Relaxed surfaces of Co21Al17Te2Pd (I4mm)

Miller indices refer to the conventional cell with roughly a = 4.0 Å, c = 63.4 Å. A slab's termination, or an adsorbate's site, needn't be the most stable one. Unless it was free, the lattice is the bulk crystal's, which may come from another functional.

A (001) slab with OH added as an adsorbate (Al34Co42HOPd2Te4, net moment 18 μB), relaxed in r2SCAN with the first 70 atoms held:
84
Lattice="3.9921 3.9919 0 -3.9921 3.9919 0 0 0 43.2708" pbc="T T F"
Te 0 0 5.884
Te 0 3.992 5.884
Co 0 1.996 7.449
Co -1.996 3.992 7.45
Co 1.996 3.992 7.45
Co 0 5.988 7.449
Al -1.996 1.996 8.836
Al 1.996 1.996 8.836
Al 0 0 8.908
Al 0 3.992 8.908
Co 0 1.996 10.316
Co -1.996 3.992 10.309
Co 1.996 3.992 10.309
Co 0 5.988 10.316
Al 0 0 11.732
Al -1.996 1.996 11.724
Al 1.996 1.996 11.724
Al 0 3.992 11.732
Co 0 1.996 13.146
Co -1.996 3.992 13.144
Co 1.996 3.992 13.144
Co 0 5.988 13.146
Al 0 0 14.559
Al -1.996 1.996 14.556
Al 1.996 1.996 14.556
Al 0 3.992 14.559
Co 0 1.996 15.976
Co -1.996 3.992 15.98
Co 1.996 3.992 15.98
Co 0 5.988 15.976
Al 0 0 17.422
Al -1.996 1.996 17.41
Al 1.996 1.996 17.41
Al 0 3.992 17.422
Co 0 1.996 18.869
Co -1.996 3.992 18.875
Co 1.996 3.992 18.875
Co 0 5.988 18.869
Co 0 0 20.272
Al -1.996 1.996 20.271
Al 1.996 1.996 20.271
Co 0 3.992 20.272
Co 0 1.996 21.667
Co -1.996 3.992 21.669
Co 1.996 3.992 21.669
Co 0 5.988 21.667
Al 0 0 23.12
Al -1.996 1.996 23.131
Al 1.996 1.996 23.131
Al 0 3.992 23.12
Co 0 1.996 24.563
Co -1.996 3.992 24.564
Co 1.996 3.992 24.564
Co 0 5.988 24.563
Al 0 0 25.982
Al -1.996 1.996 25.984
Al 1.996 1.996 25.984
Al 0 3.992 25.982
Co 0 1.996 27.393
Co -1.996 3.992 27.395
Co 1.996 3.992 27.395
Co 0 5.988 27.393
Al 0 0 28.799
Al -1.996 1.996 28.805
Al 1.996 1.996 28.805
Al 0 3.992 28.799
Co 0 1.996 30.213
Co -1.996 3.992 30.214
Co 1.996 3.992 30.214
Co 0 5.988 30.213
Al 1.998 1.998 31.627
Al -0.016 3.977 31.617
Al -0.004 7.979 31.624
Al -1.984 2.008 31.686
Co 1.965 3.964 33.031
Co -0.029 5.955 33.028
Co 0.078 1.963 33.086
Co -2.028 4.073 33.089
Pd -1.977 2.019 34.694
Te 0.015 3.997 34.792
Te 3.971 3.971 34.787
Pd 2.096 2.103 34.885
O -2.77 4.973 36.542
H 0.638 1.533 37.075

A (001) slab with OH added as an adsorbate (Al34Co42HOPd2Te4, net moment 18.5 μB), relaxed in r2SCAN with the first 70 atoms held:
84
Lattice="3.9921 3.9919 0 -3.9921 3.9919 0 0 0 43.2708" pbc="T T F"
Te 0 0 5.884
Te 0 3.992 5.884
Co 0 1.996 7.449
Co -1.996 3.992 7.45
Co 1.996 3.992 7.45
Co 0 5.988 7.449
Al -1.996 1.996 8.836
Al 1.996 1.996 8.836
Al 0 0 8.908
Al 0 3.992 8.908
Co 0 1.996 10.316
Co -1.996 3.992 10.309
Co 1.996 3.992 10.309
Co 0 5.988 10.316
Al 0 0 11.732
Al -1.996 1.996 11.724
Al 1.996 1.996 11.724
Al 0 3.992 11.732
Co 0 1.996 13.146
Co -1.996 3.992 13.144
Co 1.996 3.992 13.144
Co 0 5.988 13.146
Al 0 0 14.559
Al -1.996 1.996 14.556
Al 1.996 1.996 14.556
Al 0 3.992 14.559
Co 0 1.996 15.976
Co -1.996 3.992 15.98
Co 1.996 3.992 15.98
Co 0 5.988 15.976
Al 0 0 17.422
Al -1.996 1.996 17.41
Al 1.996 1.996 17.41
Al 0 3.992 17.422
Co 0 1.996 18.869
Co -1.996 3.992 18.875
Co 1.996 3.992 18.875
Co 0 5.988 18.869
Co 0 0 20.272
Al -1.996 1.996 20.271
Al 1.996 1.996 20.271
Co 0 3.992 20.272
Co 0 1.996 21.667
Co -1.996 3.992 21.669
Co 1.996 3.992 21.669
Co 0 5.988 21.667
Al 0 0 23.12
Al -1.996 1.996 23.131
Al 1.996 1.996 23.131
Al 0 3.992 23.12
Co 0 1.996 24.563
Co -1.996 3.992 24.564
Co 1.996 3.992 24.564
Co 0 5.988 24.563
Al 0 0 25.982
Al -1.996 1.996 25.984
Al 1.996 1.996 25.984
Al 0 3.992 25.982
Co 0 1.996 27.393
Co -1.996 3.992 27.395
Co 1.996 3.992 27.395
Co 0 5.988 27.393
Al 0 0 28.799
Al -1.996 1.996 28.805
Al 1.996 1.996 28.805
Al 0 3.992 28.799
Co 0 1.996 30.213
Co -1.996 3.992 30.214
Co 1.996 3.992 30.214
Co 0 5.988 30.213
Al -1.996 1.998 31.615
Al 0.003 3.988 31.622
Al 3.989 3.988 31.622
Al 1.996 2 31.693
Co -1.996 3.93 33.044
Co -0.079 1.986 33.068
Co 1.996 4.076 33.071
Co 0.079 5.977 33.068
Pd 1.996 2.011 34.685
Te -3.956 3.963 34.789
Te -0.037 3.963 34.789
Pd -1.996 2.04 34.942
O 1.996 5.148 36.817
H 1.996 5.831 37.498

A (001) slab with OH added as an adsorbate (Al34Co42HOPd2Te4, net moment 18.2 μB), relaxed in r2SCAN with the first 72 atoms held:
84
Lattice="3.9921 3.9919 0 -3.9921 3.9919 0 0 0 43.2708" pbc="T T F"
Te 0 0 5.955
Pd -1.996 1.996 6.018
Pd 1.996 1.996 6.018
Te 0 3.992 5.955
Co 0 1.996 7.716
Co -1.996 3.992 7.716
Co 1.996 3.992 7.716
Co 0 5.988 7.716
Al -1.996 1.996 9.109
Al 1.996 1.996 9.109
Al 0 0 9.153
Al 0 3.992 9.153
Co 0 1.996 10.558
Co -1.996 3.992 10.556
Co 1.996 3.992 10.556
Co 0 5.988 10.558
Al 0 0 11.972
Al -1.996 1.996 11.966
Al 1.996 1.996 11.966
Al 0 3.992 11.972
Co 0 1.996 13.378
Co -1.996 3.992 13.376
Co 1.996 3.992 13.376
Co 0 5.988 13.378
Al 0 0 14.789
Al -1.996 1.996 14.787
Al 1.996 1.996 14.787
Al 0 3.992 14.789
Co 0 1.996 16.208
Co -1.996 3.992 16.207
Co 1.996 3.992 16.207
Co 0 5.988 16.208
Al -1.996 1.996 17.64
Al 1.996 1.996 17.64
Al 0 0 17.651
Al 0 3.992 17.651
Co 0 1.996 19.103
Co -1.996 3.992 19.102
Co 1.996 3.992 19.102
Co 0 5.988 19.103
Co 0 0 20.499
Al -1.996 1.996 20.5
Al 1.996 1.996 20.5
Co 0 3.992 20.499
Co 0 1.996 21.902
Co -1.996 3.992 21.896
Co 1.996 3.992 21.896
Co 0 5.988 21.902
Al 0 0 23.349
Al 0 3.992 23.349
Al -1.996 1.996 23.361
Al 1.996 1.996 23.361
Co 0 1.996 24.794
Co -1.996 3.992 24.79
Co 1.996 3.992 24.79
Co 0 5.988 24.794
Al 0 0 26.212
Al -1.996 1.996 26.214
Al 1.996 1.996 26.214
Al 0 3.992 26.212
Co 0 1.996 27.625
Co -1.996 3.992 27.627
Co 1.996 3.992 27.627
Co 0 5.988 27.625
Al 0 0 29.039
Al -1.996 1.996 29.047
Al 1.996 1.996 29.047
Al 0 3.992 29.039
Co 0 1.996 30.455
Co -1.996 3.992 30.462
Co 1.996 3.992 30.462
Co 0 5.988 30.455
Al 0 0.001 31.852
Al -1.996 1.996 31.932
Al 1.996 1.996 31.932
Al 0 3.991 31.873
Co -1.989 3.991 33.343
Co 1.989 3.991 33.343
Co 0 5.985 33.345
Co 0 2 33.354
Te 0 7.964 34.83
Te 0 4.001 34.917
O 0 7.729 36.851
H 0 0.62 37.262

A (001) slab with H2O added as an adsorbate (Al34Co42H2OPd2Te4, net moment 18.3 μB), relaxed in r2SCAN with the first 70 atoms held:
85
Lattice="3.9921 3.9919 0 -3.9921 3.9919 0 0 0 43.2708" pbc="T T F"
Te 0 0 5.884
Te 0 3.992 5.884
Co 0 1.996 7.449
Co -1.996 3.992 7.45
Co 1.996 3.992 7.45
Co 0 5.988 7.449
Al -1.996 1.996 8.836
Al 1.996 1.996 8.836
Al 0 0 8.908
Al 0 3.992 8.908
Co 0 1.996 10.316
Co -1.996 3.992 10.309
Co 1.996 3.992 10.309
Co 0 5.988 10.316
Al 0 0 11.732
Al -1.996 1.996 11.724
Al 1.996 1.996 11.724
Al 0 3.992 11.732
Co 0 1.996 13.146
Co -1.996 3.992 13.144
Co 1.996 3.992 13.144
Co 0 5.988 13.146
Al 0 0 14.559
Al -1.996 1.996 14.556
Al 1.996 1.996 14.556
Al 0 3.992 14.559
Co 0 1.996 15.976
Co -1.996 3.992 15.98
Co 1.996 3.992 15.98
Co 0 5.988 15.976
Al 0 0 17.422
Al -1.996 1.996 17.41
Al 1.996 1.996 17.41
Al 0 3.992 17.422
Co 0 1.996 18.869
Co -1.996 3.992 18.875
Co 1.996 3.992 18.875
Co 0 5.988 18.869
Co 0 0 20.272
Al -1.996 1.996 20.271
Al 1.996 1.996 20.271
Co 0 3.992 20.272
Co 0 1.996 21.667
Co -1.996 3.992 21.669
Co 1.996 3.992 21.669
Co 0 5.988 21.667
Al 0 0 23.12
Al -1.996 1.996 23.131
Al 1.996 1.996 23.131
Al 0 3.992 23.12
Co 0 1.996 24.563
Co -1.996 3.992 24.564
Co 1.996 3.992 24.564
Co 0 5.988 24.563
Al 0 0 25.982
Al -1.996 1.996 25.984
Al 1.996 1.996 25.984
Al 0 3.992 25.982
Co 0 1.996 27.393
Co -1.996 3.992 27.395
Co 1.996 3.992 27.395
Co 0 5.988 27.393
Al 0 0 28.799
Al -1.996 1.996 28.805
Al 1.996 1.996 28.805
Al 0 3.992 28.799
Co 0 1.996 30.213
Co -1.996 3.992 30.214
Co 1.996 3.992 30.214
Co 0 5.988 30.213
Al 1.996 1.996 31.642
Al -3.991 3.992 31.616
Al 0.001 3.992 31.616
Al 1.995 5.988 31.659
Co 0.014 1.996 33.047
Co -1.992 4.006 33.05
Co 2 3.978 33.05
Co -0.017 5.988 33.055
Pd 1.994 5.988 34.742
Pd 1.981 1.996 34.815
Te -3.989 3.994 34.789
Te 0.004 3.99 34.789
O -1.753 5.988 37.415
H -1.163 5.227 37.473
H -1.163 6.749 37.473

A (001) slab with H2O added as an adsorbate (Al34Co42H2OPd2Te4, net moment 18.4 μB), relaxed in r2SCAN with the first 72 atoms held:
85
Lattice="3.9921 3.9919 0 -3.9921 3.9919 0 0 0 43.2708" pbc="T T F"
Te 0 0 5.955
Pd -1.996 1.996 6.018
Pd 1.996 1.996 6.018
Te 0 3.992 5.955
Co 0 1.996 7.716
Co -1.996 3.992 7.716
Co 1.996 3.992 7.716
Co 0 5.988 7.716
Al -1.996 1.996 9.109
Al 1.996 1.996 9.109
Al 0 0 9.153
Al 0 3.992 9.153
Co 0 1.996 10.558
Co -1.996 3.992 10.556
Co 1.996 3.992 10.556
Co 0 5.988 10.558
Al 0 0 11.972
Al -1.996 1.996 11.966
Al 1.996 1.996 11.966
Al 0 3.992 11.972
Co 0 1.996 13.378
Co -1.996 3.992 13.376
Co 1.996 3.992 13.376
Co 0 5.988 13.378
Al 0 0 14.789
Al -1.996 1.996 14.787
Al 1.996 1.996 14.787
Al 0 3.992 14.789
Co 0 1.996 16.208
Co -1.996 3.992 16.207
Co 1.996 3.992 16.207
Co 0 5.988 16.208
Al -1.996 1.996 17.64
Al 1.996 1.996 17.64
Al 0 0 17.651
Al 0 3.992 17.651
Co 0 1.996 19.103
Co -1.996 3.992 19.102
Co 1.996 3.992 19.102
Co 0 5.988 19.103
Co 0 0 20.499
Al -1.996 1.996 20.5
Al 1.996 1.996 20.5
Co 0 3.992 20.499
Co 0 1.996 21.902
Co -1.996 3.992 21.896
Co 1.996 3.992 21.896
Co 0 5.988 21.902
Al 0 0 23.349
Al 0 3.992 23.349
Al -1.996 1.996 23.361
Al 1.996 1.996 23.361
Co 0 1.996 24.794
Co -1.996 3.992 24.79
Co 1.996 3.992 24.79
Co 0 5.988 24.794
Al 0 0 26.212
Al -1.996 1.996 26.214
Al 1.996 1.996 26.214
Al 0 3.992 26.212
Co 0 1.996 27.625
Co -1.996 3.992 27.627
Co 1.996 3.992 27.627
Co 0 5.988 27.625
Al 0 0 29.039
Al -1.996 1.996 29.047
Al 1.996 1.996 29.047
Al 0 3.992 29.039
Co 0 1.996 30.455
Co -1.996 3.992 30.462
Co 1.996 3.992 30.462
Co 0 5.988 30.455
Al 0 0 31.873
Al -1.995 1.996 31.935
Al 1.996 1.996 31.937
Al 0 3.991 31.871
Co -0.001 1.997 33.327
Co -1.995 3.99 33.325
Co 1.996 3.993 33.325
Co 0.002 5.987 33.323
Te 0.004 3.998 34.892
Te 0.002 7.979 34.89
H -1.811 2.045 36.402
O 1.801 5.925 37.279
H -1.466 2.142 37.876
